Relaxed surfaces of BaCu3O4 (Cmmm)

Miller indices refer to the conventional cell with roughly a = 5.5 Å, b = 11.0 Å, c = 4.0 Å. A slab's termination, or an adsorbate's site, needn't be the most stable one. Unless it was free, the lattice is the bulk crystal's, which may come from another functional.

A (001) slab with O2H added as an adsorbate (8 Ba, 24 Cu, 1 H and 34 O atoms, net moment 0.8 μB), relaxed in RPBE with the first 33 atoms held:
67
Lattice="6.2709 0 0 1.247 10.0388 0 0 0 32.3013" pbc="T T F"
Ba 0 0 6.945
O 4.365 0.642 8.468
O 0.627 1.938 8.521
O 6.891 8.101 8.521
O 3.153 9.396 8.468
Cu 2.492 1.242 8.628
Cu 4.987 2.602 8.621
Cu 2.531 7.437 8.621
Cu 5.026 8.796 8.628
Cu 1.33 3.796 8.725
Cu 6.188 6.243 8.725
O 3.101 3.034 8.92
O 5.766 4.36 8.899
O 1.752 5.679 8.899
O 4.417 7.005 8.92
Ba 3.759 5.019 10.723
Ba 0 0 10.84
O 4.347 0.637 12.734
O 3.171 9.402 12.734
Cu 2.488 1.245 12.797
O 0.644 1.924 12.801
Cu 5.012 2.52 12.841
Cu 2.506 7.519 12.841
O 6.874 8.115 12.801
Cu 5.03 8.794 12.797
O 3.11 3.088 12.883
Cu 1.279 3.777 12.88
O 5.698 4.378 12.936
O 1.82 5.66 12.936
Cu 6.239 6.262 12.88
O 4.408 6.951 12.883
Ba 0 0 14.904
Ba 3.759 5.019 14.9
O 4.337 0.646 16.881
Cu 2.48 1.243 16.926
Cu 5.015 2.513 16.93
Cu 5.042 8.805 16.947
O 3.186 9.404 16.903
O 0.649 1.942 16.955
O 3.108 3.088 16.964
Cu 1.276 3.788 16.964
O 5.691 4.383 16.977
O 1.815 5.668 16.982
Cu 6.233 6.267 16.983
O 4.406 6.964 16.99
Cu 2.501 7.536 16.978
O 6.87 8.112 16.953
Ba 3.746 4.94 19.049
Ba 0.011 0.089 19.1
O 4.241 0.651 20.848
O 6.841 8.161 20.902
O 3.243 9.463 20.941
O 5.677 4.606 20.97
Cu 6.248 6.383 20.988
Cu 5.047 8.859 21.041
Cu 2.433 1.322 21.139
O 2.879 3.19 21.131
Cu 1.13 3.855 21.094
O 1.822 5.755 21.056
O 4.414 7.047 21.174
Cu 2.48 7.652 21.167
O 0.646 1.988 21.333
Cu 5.168 1.527 22.194
Ba 4.006 4.724 22.885
H 0.621 3.036 23.465
O 5.077 2.487 23.837
O 6.26 3.394 24.124

A (001) slab (8 Ba, 24 Cu and 32 O atoms, net moment 0.1 μB), relaxed in RPBE with the first 33 atoms held:
64
Lattice="6.2709 0 0 1.247 10.0388 0 0 0 32.3013" pbc="T T F"
Ba 0 0 6.945
O 4.365 0.642 8.468
O 0.627 1.938 8.521
O 6.891 8.101 8.521
O 3.153 9.396 8.468
Cu 2.492 1.242 8.628
Cu 4.987 2.602 8.621
Cu 2.531 7.437 8.621
Cu 5.026 8.796 8.628
Cu 1.33 3.796 8.725
Cu 6.188 6.243 8.725
O 3.101 3.034 8.92
O 5.766 4.36 8.899
O 1.752 5.679 8.899
O 4.417 7.005 8.92
Ba 3.759 5.019 10.723
Ba 0 0 10.84
O 4.347 0.637 12.734
O 3.171 9.402 12.734
Cu 2.488 1.245 12.797
O 0.644 1.924 12.801
Cu 5.012 2.52 12.841
Cu 2.506 7.519 12.841
O 6.874 8.115 12.801
Cu 5.03 8.794 12.797
O 3.11 3.088 12.883
Cu 1.279 3.777 12.88
O 5.698 4.378 12.936
O 1.82 5.66 12.936
Cu 6.239 6.262 12.88
O 4.408 6.951 12.883
Ba 0 0 14.904
Ba 3.759 5.019 14.9
O 4.343 0.636 16.841
Cu 2.487 1.247 16.915
Cu 5.01 2.515 16.944
Cu 5.021 8.793 16.922
O 3.162 9.401 16.894
O 0.646 1.936 16.966
O 3.112 3.1 16.984
Cu 1.272 3.783 17.021
Cu 6.233 6.262 17.046
O 4.4 6.946 17.001
Cu 2.501 7.517 16.985
O 6.866 8.115 16.99
O 5.682 4.38 17.087
O 1.818 5.658 17.092
Ba 6.246 0.018 18.917
Ba 3.757 4.937 19.073
O 4.043 1.094 20.709
O 6.656 8.615 21.058
Cu 4.88 9.341 21.127
O 3.07 9.904 21.1
O 2.735 3.655 21.221
O 5.499 5.042 21.286
Cu 6.093 6.825 21.269
Cu 2.289 1.778 21.381
Cu 0.95 4.268 21.446
O 1.695 6.29 21.448
O 4.274 7.543 21.424
Cu 2.318 8.139 21.401
Cu 5.452 1.782 21.618
O 0.691 2.478 22.28
Ba 3.63 5.302 22.869

A (001) slab with O2H added as an adsorbate (8 Ba, 24 Cu, 1 H and 34 O atoms, net moment 0.7 μB), relaxed in RPBE with the first 33 atoms held:
67
Lattice="6.2709 0 0 1.247 10.0388 0 0 0 32.3013" pbc="T T F"
Ba 0 0 6.945
O 4.365 0.642 8.468
O 0.627 1.938 8.521
O 6.891 8.101 8.521
O 3.153 9.396 8.468
Cu 2.492 1.242 8.628
Cu 4.987 2.602 8.621
Cu 2.531 7.437 8.621
Cu 5.026 8.796 8.628
Cu 1.33 3.796 8.725
Cu 6.188 6.243 8.725
O 3.101 3.034 8.92
O 5.766 4.36 8.899
O 1.752 5.679 8.899
O 4.417 7.005 8.92
Ba 3.759 5.019 10.723
Ba 0 0 10.84
O 4.347 0.637 12.734
O 3.171 9.402 12.734
Cu 2.488 1.245 12.797
O 0.644 1.924 12.801
Cu 5.012 2.52 12.841
Cu 2.506 7.519 12.841
O 6.874 8.115 12.801
Cu 5.03 8.794 12.797
O 3.11 3.088 12.883
Cu 1.279 3.777 12.88
O 5.698 4.378 12.936
O 1.82 5.66 12.936
Cu 6.239 6.262 12.88
O 4.408 6.951 12.883
Ba 0 0 14.904
Ba 3.759 5.019 14.9
Cu 2.473 1.244 16.949
O 0.645 1.942 16.907
Cu 5.015 2.513 16.933
O 6.863 8.111 16.934
O 3.174 9.404 16.939
O 4.332 0.643 16.951
O 3.111 3.087 16.954
Cu 1.279 3.786 16.959
O 5.694 4.384 16.98
O 1.816 5.668 16.987
Cu 6.235 6.267 16.964
O 4.405 6.963 16.965
Cu 2.498 7.535 16.975
Cu 5.032 8.804 16.95
Ba 3.793 4.97 19.04
Ba 6.226 0.053 19.097
O 0.671 1.987 20.827
O 2.891 3.236 20.95
Cu 1.126 3.897 20.97
O 5.658 4.643 21.046
O 6.854 8.203 20.98
Cu 2.478 1.37 21.072
O 1.818 5.786 21.15
Cu 6.24 6.421 21.086
O 3.296 9.516 21.058
O 4.407 7.112 21.233
Cu 2.49 7.696 21.229
Cu 5.08 8.919 21.228
O 4.261 0.712 21.277
Cu 5.658 1.81 22.161
Ba 3.821 4.682 22.858
H 3.43 1.425 23.807
O 5.053 2.526 23.821
O 3.631 2.255 24.283

A (001) slab (8 Ba, 24 Cu and 32 O atoms, net moment 1.5 μB), relaxed in RPBE with the first 33 atoms held:
64
Lattice="6.2709 0 0 1.247 10.0388 0 0 0 32.3013" pbc="T T F"
Ba 0 0 6.945
O 4.365 0.642 8.468
O 0.627 1.938 8.521
O 6.891 8.101 8.521
O 3.153 9.396 8.468
Cu 2.492 1.242 8.628
Cu 4.987 2.602 8.621
Cu 2.531 7.437 8.621
Cu 5.026 8.796 8.628
Cu 1.33 3.796 8.725
Cu 6.188 6.243 8.725
O 3.101 3.034 8.92
O 5.766 4.36 8.899
O 1.752 5.679 8.899
O 4.417 7.005 8.92
Ba 3.759 5.019 10.723
Ba 0 0 10.84
O 4.347 0.637 12.734
O 3.171 9.402 12.734
Cu 2.488 1.245 12.797
O 0.644 1.924 12.801
Cu 5.012 2.52 12.841
Cu 2.506 7.519 12.841
O 6.874 8.115 12.801
Cu 5.03 8.794 12.797
O 3.11 3.088 12.883
Cu 1.279 3.777 12.88
O 5.698 4.378 12.936
O 1.82 5.66 12.936
Cu 6.239 6.262 12.88
O 4.408 6.951 12.883
Ba 0 0 14.904
Ba 3.759 5.019 14.9
Cu 2.496 1.247 16.929
O 0.656 1.928 16.863
Cu 5.025 2.51 16.925
Cu 1.27 3.78 16.941
O 4.355 0.64 16.972
O 3.119 3.095 16.952
O 5.682 4.385 16.985
O 1.824 5.66 17.014
Cu 6.242 6.268 17.006
O 4.407 6.955 17.038
Cu 2.506 7.531 16.998
O 6.878 8.118 17.002
Cu 5.041 8.8 17.007
O 3.179 9.408 16.991
Ba 0.065 0.093 19.014
Ba 3.747 4.929 18.969
O 0.378 2.476 20.624
Cu 0.807 4.399 21.066
O 5.349 5.168 21.114
O 2.562 3.71 21.161
Cu 5.921 6.969 21.287
O 6.581 8.743 21.267
O 2.929 10.022 21.27
Cu 2.066 1.867 21.383
O 1.506 6.296 21.422
Cu 5.176 1.962 21.533
Cu 2.188 8.203 21.52
O 4.088 7.638 21.669
Cu 4.758 9.48 21.722
O 3.679 1.296 22.257
Ba 3.508 5.321 22.808
